Relaxed structures from a DFT study of the Al adatom on Al/Cu-terminated C2/m CuAl(100)

They can include metastable forms and reference structures, such as a clean host or a free molecule. Learned potentials proposed many of the starting structures, and made any amorphous part.

The clean face (9 Al and 10 Cu atoms), relaxed in r2SCAN with the first 7 atoms held:
19
Lattice="4.0656 0 0 0 6.8543 0 0 0 24" pbc="T T F"
Cu 2.033 3.31 6.5
Cu 0 0.126 6.655
Al 2.033 5.527 7.503
Al 0 2.622 7.829
Cu 2.033 1.122 7.965
Al 0 0.003 9.033
Cu 2.033 3.43 9.033
Cu 2.033 5.754 10.076
Al 0 4.266 10.242
Al 2.033 1.359 10.528
Cu 0 6.712 11.404
Cu 2.033 3.587 11.619
Al 0 2.159 12.301
Al 2.033 6.008 12.71
Cu 0 4.541 13.007
Cu 0 0.08 13.87
Al 2.033 3.706 14.169
Al 2.033 1.073 14.703
Cu 0 2.443 14.72

A slab (36 Al and 40 Cu atoms), relaxed in r2SCAN with the first 28 atoms held:
76
Lattice="8.1312 -6.8543 0 8.1312 6.8543 0 0 0 24" pbc="T T F"
Cu 6.098 -3.544 6.5
Cu 10.164 -3.544 6.5
Cu 6.098 3.31 6.5
Cu 10.164 3.31 6.5
Cu 8.131 -6.729 6.655
Cu 4.066 0.126 6.655
Cu 8.131 0.126 6.655
Cu 12.197 0.125 6.655
Al 2.033 -1.328 7.503
Al 6.098 -1.328 7.503
Al 10.164 -1.328 7.503
Al 14.23 -1.328 7.503
Al 8.131 -4.233 7.829
Al 4.066 2.622 7.829
Al 8.131 2.622 7.829
Al 12.197 2.622 7.829
Cu 2.033 1.122 7.965
Cu 6.098 1.122 7.965
Cu 10.164 1.122 7.965
Cu 14.23 1.122 7.965
Al 8.131 -6.851 9.033
Cu 6.098 -3.424 9.033
Cu 10.164 -3.424 9.033
Al 4.066 0.003 9.033
Al 8.131 0.003 9.033
Al 12.197 0.003 9.033
Cu 6.098 3.43 9.033
Cu 10.164 3.43 9.033
Cu 2.033 -1.106 10.084
Cu 6.098 -1.106 10.084
Cu 10.164 -1.106 10.084
Cu 14.23 -1.106 10.084
Al 4.066 -2.598 10.254
Al 8.131 -2.598 10.254
Al 12.197 -2.598 10.254
Al 8.131 4.256 10.254
Al 2.033 1.355 10.534
Al 6.098 1.355 10.534
Al 10.164 1.355 10.534
Al 14.23 1.355 10.534
Cu 4.066 -0.149 11.408
Cu 8.131 -0.149 11.408
Cu 12.197 -0.149 11.408
Cu 8.131 6.706 11.408
Cu 6.098 -3.271 11.622
Cu 10.164 -3.271 11.622
Cu 6.098 3.583 11.622
Cu 10.164 3.583 11.622
Al 8.131 -4.707 12.307
Al 4.066 2.147 12.307
Al 8.131 2.147 12.307
Al 12.197 2.147 12.307
Al 2.033 -0.851 12.725
Al 6.098 -0.851 12.725
Al 10.164 -0.851 12.725
Al 14.23 -0.851 12.725
Cu 4.066 -2.324 13.02
Cu 8.131 -2.324 13.02
Cu 12.197 -2.324 13.02
Cu 8.131 4.53 13.02
Cu 8.131 -6.784 13.882
Cu 4.066 0.07 13.882
Cu 8.131 0.07 13.882
Cu 12.197 0.07 13.882
Al 6.098 -3.173 14.176
Al 10.164 -3.173 14.176
Al 6.098 3.681 14.176
Al 10.164 3.681 14.176
Cu 8.131 -4.435 14.729
Al 2.033 1.053 14.739
Al 6.098 1.053 14.739
Al 10.164 1.053 14.739
Al 14.23 1.053 14.739
Cu 4.066 2.419 14.729
Cu 8.131 2.419 14.729
Cu 12.197 2.419 14.729

A slab (37 Al and 40 Cu atoms), relaxed in r2SCAN with the first 28 atoms held:
77
Lattice="8.1312 -6.8543 0 8.1312 6.8543 0 0 0 24" pbc="T T F"
Cu 6.098 -3.544 6.5
Cu 10.164 -3.544 6.5
Cu 6.098 3.31 6.5
Cu 10.164 3.31 6.5
Cu 8.131 -6.729 6.655
Cu 4.066 0.126 6.655
Cu 8.131 0.126 6.655
Cu 12.197 0.125 6.655
Al 2.033 -1.328 7.503
Al 6.098 -1.328 7.503
Al 10.164 -1.328 7.503
Al 14.23 -1.328 7.503
Al 8.131 -4.233 7.829
Al 4.066 2.622 7.829
Al 8.131 2.622 7.829
Al 12.197 2.622 7.829
Cu 2.033 1.122 7.965
Cu 6.098 1.122 7.965
Cu 10.164 1.122 7.965
Cu 14.23 1.122 7.965
Al 8.131 -6.851 9.033
Cu 6.098 -3.424 9.033
Cu 10.164 -3.424 9.033
Al 4.066 0.003 9.033
Al 8.131 0.003 9.033
Al 12.197 0.003 9.033
Cu 6.098 3.43 9.033
Cu 10.164 3.43 9.033
Cu 2.034 -1.102 10.09
Cu 6.097 -1.102 10.09
Cu 10.165 -1.109 10.096
Cu 14.228 -1.109 10.097
Al 4.066 -2.591 10.247
Al 12.197 -2.615 10.229
Al 8.129 -2.605 10.251
Al 8.133 4.249 10.251
Al 2.045 1.361 10.54
Al 6.086 1.361 10.54
Al 10.166 1.36 10.521
Al 14.228 1.36 10.522
Cu 4.065 -0.134 11.422
Cu 8.127 -0.143 11.406
Cu 12.197 -0.127 11.399
Cu 8.136 6.711 11.406
Cu 6.092 -3.269 11.63
Cu 10.148 -3.276 11.629
Cu 6.114 3.579 11.629
Cu 10.17 3.585 11.63
Al 8.127 -4.704 12.296
Al 8.136 2.15 12.296
Al 12.197 2.156 12.291
Al 4.066 2.155 12.386
Al 10.155 -0.851 12.739
Al 14.238 -0.852 12.74
Al 2.033 -0.838 12.731
Al 6.098 -0.838 12.731
Cu 12.197 -2.293 12.806
Cu 4.066 -2.311 13.014
Cu 8.128 -2.326 13.022
Cu 8.134 4.529 13.022
Cu 8.13 -6.792 13.881
Cu 4.066 0.1 13.905
Cu 8.133 0.062 13.881
Cu 12.197 0.106 13.889
Al 6.109 -3.156 14.188
Al 10.124 -3.152 14.235
Al 6.139 3.702 14.235
Al 10.154 3.698 14.188
Cu 8.113 -4.459 14.725
Al 10.168 1.048 14.735
Al 14.226 1.048 14.734
Al 2.032 1.071 14.717
Al 6.099 1.071 14.717
Cu 8.15 2.395 14.725
Cu 12.197 2.479 14.694
Cu 4.066 2.498 14.856
Al 12.198 -1.845 15.33

A slab (37 Al and 40 Cu atoms), relaxed in r2SCAN with the first 28 atoms held:
77
Lattice="8.1312 -6.8543 0 8.1312 6.8543 0 0 0 24" pbc="T T F"
Cu 6.098 -3.544 6.5
Cu 10.164 -3.544 6.5
Cu 6.098 3.31 6.5
Cu 10.164 3.31 6.5
Cu 8.131 -6.729 6.655
Cu 4.066 0.126 6.655
Cu 8.131 0.126 6.655
Cu 12.197 0.125 6.655
Al 2.033 -1.328 7.503
Al 6.098 -1.328 7.503
Al 10.164 -1.328 7.503
Al 14.23 -1.328 7.503
Al 8.131 -4.233 7.829
Al 4.066 2.622 7.829
Al 8.131 2.622 7.829
Al 12.197 2.622 7.829
Cu 2.033 1.122 7.965
Cu 6.098 1.122 7.965
Cu 10.164 1.122 7.965
Cu 14.23 1.122 7.965
Al 8.131 -6.851 9.033
Cu 6.098 -3.424 9.033
Cu 10.164 -3.424 9.033
Al 4.066 0.003 9.033
Al 8.131 0.003 9.033
Al 12.197 0.003 9.033
Cu 6.098 3.43 9.033
Cu 10.164 3.43 9.033
Cu 2.033 -1.102 10.086
Cu 6.101 -1.108 10.09
Cu 10.164 -1.112 10.09
Cu 14.227 -1.108 10.09
Al 8.13 -2.612 10.241
Al 12.198 -2.612 10.242
Al 4.067 -2.596 10.264
Al 8.129 4.258 10.264
Al 6.07 1.358 10.541
Al 10.164 1.354 10.536
Al 14.257 1.358 10.541
Al 2.033 1.361 10.556
Cu 4.064 -0.131 11.41
Cu 8.13 -0.139 11.402
Cu 12.198 -0.14 11.402
Cu 8.133 6.723 11.41
Cu 6.104 -3.276 11.627
Cu 10.164 -3.272 11.597
Cu 6.092 3.578 11.628
Cu 10.164 3.584 11.63
Al 8.121 2.145 12.297
Al 12.207 2.145 12.297
Al 8.123 -4.704 12.412
Al 4.073 2.15 12.412
Al 2.033 -0.876 12.707
Al 6.103 -0.86 12.73
Al 14.225 -0.86 12.729
Al 10.164 -0.828 12.731
Cu 8.139 -2.288 12.937
Cu 12.188 -2.29 12.941
Cu 4.085 -2.345 13.046
Cu 8.112 4.509 13.045
Cu 8.115 -6.806 13.869
Cu 4.082 0.049 13.868
Cu 8.127 0.077 13.886
Cu 12.201 0.077 13.886
Al 10.162 -3.236 14.06
Al 6.178 -3.196 14.184
Al 6.02 3.66 14.185
Al 10.164 3.692 14.197
Al 6.087 1.061 14.739
Al 10.164 1.073 14.738
Al 14.24 1.059 14.74
Cu 8.111 2.434 14.714
Cu 12.217 2.434 14.713
Al 2.033 0.851 14.804
Cu 8.209 -4.496 14.952
Cu 3.988 2.361 14.952
Al 10.162 -4.104 16.562

A slab (37 Al and 40 Cu atoms), relaxed in r2SCAN with the first 28 atoms held:
77
Lattice="8.1312 -6.8543 0 8.1312 6.8543 0 0 0 24" pbc="T T F"
Cu 6.098 -3.544 6.5
Cu 10.164 -3.544 6.5
Cu 6.098 3.31 6.5
Cu 10.164 3.31 6.5
Cu 8.131 -6.729 6.655
Cu 4.066 0.126 6.655
Cu 8.131 0.126 6.655
Cu 12.197 0.125 6.655
Al 2.033 -1.328 7.503
Al 6.098 -1.328 7.503
Al 10.164 -1.328 7.503
Al 14.23 -1.328 7.503
Al 8.131 -4.233 7.829
Al 4.066 2.622 7.829
Al 8.131 2.622 7.829
Al 12.197 2.622 7.829
Cu 2.033 1.122 7.965
Cu 6.098 1.122 7.965
Cu 10.164 1.122 7.965
Cu 14.23 1.122 7.965
Al 8.131 -6.851 9.033
Cu 6.098 -3.424 9.033
Cu 10.164 -3.424 9.033
Al 4.066 0.003 9.033
Al 8.131 0.003 9.033
Al 12.197 0.003 9.033
Cu 6.098 3.43 9.033
Cu 10.164 3.43 9.033
Cu 2.034 -1.104 10.081
Cu 6.096 -1.11 10.093
Cu 10.166 -1.11 10.093
Cu 14.228 -1.104 10.081
Al 8.131 -2.596 10.248
Al 8.131 4.265 10.246
Al 4.064 -2.594 10.256
Al 12.199 -2.594 10.256
Al 2.031 1.349 10.543
Al 14.232 1.349 10.543
Al 6.108 1.355 10.533
Al 10.154 1.355 10.533
Cu 8.131 -0.161 11.414
Cu 4.069 -0.147 11.412
Cu 12.194 -0.147 11.412
Cu 8.131 6.7 11.409
Cu 6.1 -3.279 11.619
Cu 10.162 -3.279 11.619
Cu 6.106 3.603 11.619
Cu 10.156 3.603 11.619
Al 8.131 -4.729 12.341
Al 4.096 2.154 12.295
Al 8.131 2.156 12.306
Al 12.167 2.155 12.295
Al 6.097 -0.863 12.741
Al 10.165 -0.863 12.741
Al 2.033 -0.799 12.751
Al 14.23 -0.799 12.751
Cu 4.063 -2.318 13.023
Cu 8.131 -2.341 13.023
Cu 12.199 -2.318 13.023
Cu 8.131 4.556 13.01
Cu 8.131 -6.768 13.89
Cu 4.058 0.09 13.886
Cu 8.131 0.071 13.878
Cu 12.204 0.09 13.886
Al 6.085 -3.258 14.146
Al 10.177 -3.258 14.146
Al 6.1 3.701 14.177
Al 10.162 3.702 14.177
Al 6.107 1.063 14.726
Al 10.155 1.063 14.726
Cu 4.081 2.416 14.726
Cu 8.131 2.436 14.724
Cu 12.181 2.416 14.726
Cu 8.131 -4.376 14.761
Al 2.087 0.972 15.058
Al 14.175 0.972 15.058
Al 8.131 -6.293 16.467

A slab (37 Al and 40 Cu atoms), relaxed in r2SCAN with the first 28 atoms held:
77
Lattice="8.1312 -6.8543 0 8.1312 6.8543 0 0 0 24" pbc="T T F"
Cu 6.098 -3.544 6.5
Cu 10.164 -3.544 6.5
Cu 6.098 3.31 6.5
Cu 10.164 3.31 6.5
Cu 8.131 -6.729 6.655
Cu 4.066 0.126 6.655
Cu 8.131 0.126 6.655
Cu 12.197 0.125 6.655
Al 2.033 -1.328 7.503
Al 6.098 -1.328 7.503
Al 10.164 -1.328 7.503
Al 14.23 -1.328 7.503
Al 8.131 -4.233 7.829
Al 4.066 2.622 7.829
Al 8.131 2.622 7.829
Al 12.197 2.622 7.829
Cu 2.033 1.122 7.965
Cu 6.098 1.122 7.965
Cu 10.164 1.122 7.965
Cu 14.23 1.122 7.965
Al 8.131 -6.851 9.033
Cu 6.098 -3.424 9.033
Cu 10.164 -3.424 9.033
Al 4.066 0.003 9.033
Al 8.131 0.003 9.033
Al 12.197 0.003 9.033
Cu 6.098 3.43 9.033
Cu 10.164 3.43 9.033
Cu 2.03 -1.107 10.09
Cu 6.098 -1.102 10.086
Cu 10.167 -1.108 10.09
Cu 14.23 -1.112 10.09
Al 12.196 -2.611 10.241
Al 8.132 4.243 10.241
Al 4.063 -2.597 10.265
Al 8.133 -2.597 10.265
Al 2.061 1.359 10.541
Al 10.136 1.358 10.541
Al 14.229 1.354 10.536
Al 6.099 1.361 10.556
Cu 4.068 -0.13 11.41
Cu 8.129 -0.131 11.41
Cu 12.195 -0.139 11.402
Cu 8.132 6.716 11.402
Cu 6.098 -3.27 11.631
Cu 10.17 -3.276 11.627
Cu 6.098 3.583 11.597
Cu 10.157 3.578 11.628
Al 8.141 -4.708 12.297
Al 12.187 2.146 12.297
Al 4.058 2.151 12.412
Al 8.138 2.15 12.413
Al 2.028 -0.859 12.73
Al 6.098 -0.876 12.707
Al 10.168 -0.859 12.729
Al 14.23 -0.828 12.731
Cu 12.205 -2.289 12.939
Cu 8.123 4.566 12.938
Cu 4.046 -2.344 13.047
Cu 8.15 -2.344 13.045
Cu 8.136 -6.776 13.884
Cu 8.147 0.049 13.869
Cu 4.049 0.05 13.868
Cu 12.193 0.079 13.885
Al 6.099 3.617 14.06
Al 6.099 -3.161 14.198
Al 10.242 -3.194 14.185
Al 10.084 3.659 14.185
Cu 8.152 -4.419 14.714
Al 2.043 1.061 14.739
Al 10.154 1.06 14.74
Al 14.23 1.074 14.737
Cu 12.177 2.436 14.714
Al 6.098 0.852 14.804
Cu 4.143 2.361 14.953
Cu 8.054 2.359 14.953
Al 6.099 2.751 16.564

A slab (37 Al and 40 Cu atoms), relaxed in r2SCAN with the first 28 atoms held:
77
Lattice="8.1312 -6.8543 0 8.1312 6.8543 0 0 0 24" pbc="T T F"
Cu 6.098 -3.544 6.5
Cu 10.164 -3.544 6.5
Cu 6.098 3.31 6.5
Cu 10.164 3.31 6.5
Cu 8.131 -6.729 6.655
Cu 4.066 0.126 6.655
Cu 8.131 0.126 6.655
Cu 12.197 0.125 6.655
Al 2.033 -1.328 7.503
Al 6.098 -1.328 7.503
Al 10.164 -1.328 7.503
Al 14.23 -1.328 7.503
Al 8.131 -4.233 7.829
Al 4.066 2.622 7.829
Al 8.131 2.622 7.829
Al 12.197 2.622 7.829
Cu 2.033 1.122 7.965
Cu 6.098 1.122 7.965
Cu 10.164 1.122 7.965
Cu 14.23 1.122 7.965
Al 8.131 -6.851 9.033
Cu 6.098 -3.424 9.033
Cu 10.164 -3.424 9.033
Al 4.066 0.003 9.033
Al 8.131 0.003 9.033
Al 12.197 0.003 9.033
Cu 6.098 3.43 9.033
Cu 10.164 3.43 9.033
Cu 2.031 -1.109 10.096
Cu 6.1 -1.102 10.089
Cu 10.163 -1.102 10.09
Cu 14.231 -1.109 10.096
Al 8.131 -2.59 10.246
Al 8.131 4.24 10.228
Al 4.067 -2.605 10.251
Al 12.195 -2.605 10.251
Al 2.031 1.361 10.522
Al 6.111 1.361 10.54
Al 10.152 1.361 10.54
Al 14.231 1.361 10.522
Cu 4.07 -0.142 11.406
Cu 8.131 -0.132 11.422
Cu 12.192 -0.143 11.406
Cu 8.131 6.729 11.399
Cu 6.104 -3.268 11.63
Cu 10.158 -3.268 11.63
Cu 6.082 3.579 11.628
Cu 10.18 3.579 11.628
Al 8.131 -4.697 12.29
Al 4.061 2.151 12.296
Al 12.201 2.151 12.296
Al 8.131 2.156 12.387
Al 2.042 -0.851 12.739
Al 14.221 -0.851 12.739
Al 6.099 -0.837 12.73
Al 10.163 -0.837 12.731
Cu 8.131 4.563 12.806
Cu 4.068 -2.324 13.021
Cu 8.131 -2.31 13.013
Cu 12.194 -2.324 13.021
Cu 8.131 -6.747 13.889
Cu 4.064 0.063 13.881
Cu 8.131 0.101 13.905
Cu 12.199 0.063 13.881
Al 6.088 -3.155 14.187
Al 10.174 -3.155 14.187
Al 6.058 3.703 14.235
Al 10.204 3.702 14.232
Cu 8.131 -4.374 14.694
Al 2.029 1.049 14.734
Al 14.234 1.048 14.735
Al 6.098 1.072 14.716
Al 10.165 1.072 14.717
Cu 4.047 2.396 14.724
Cu 12.215 2.396 14.725
Cu 8.131 2.498 14.856
Al 8.132 5.01 15.329
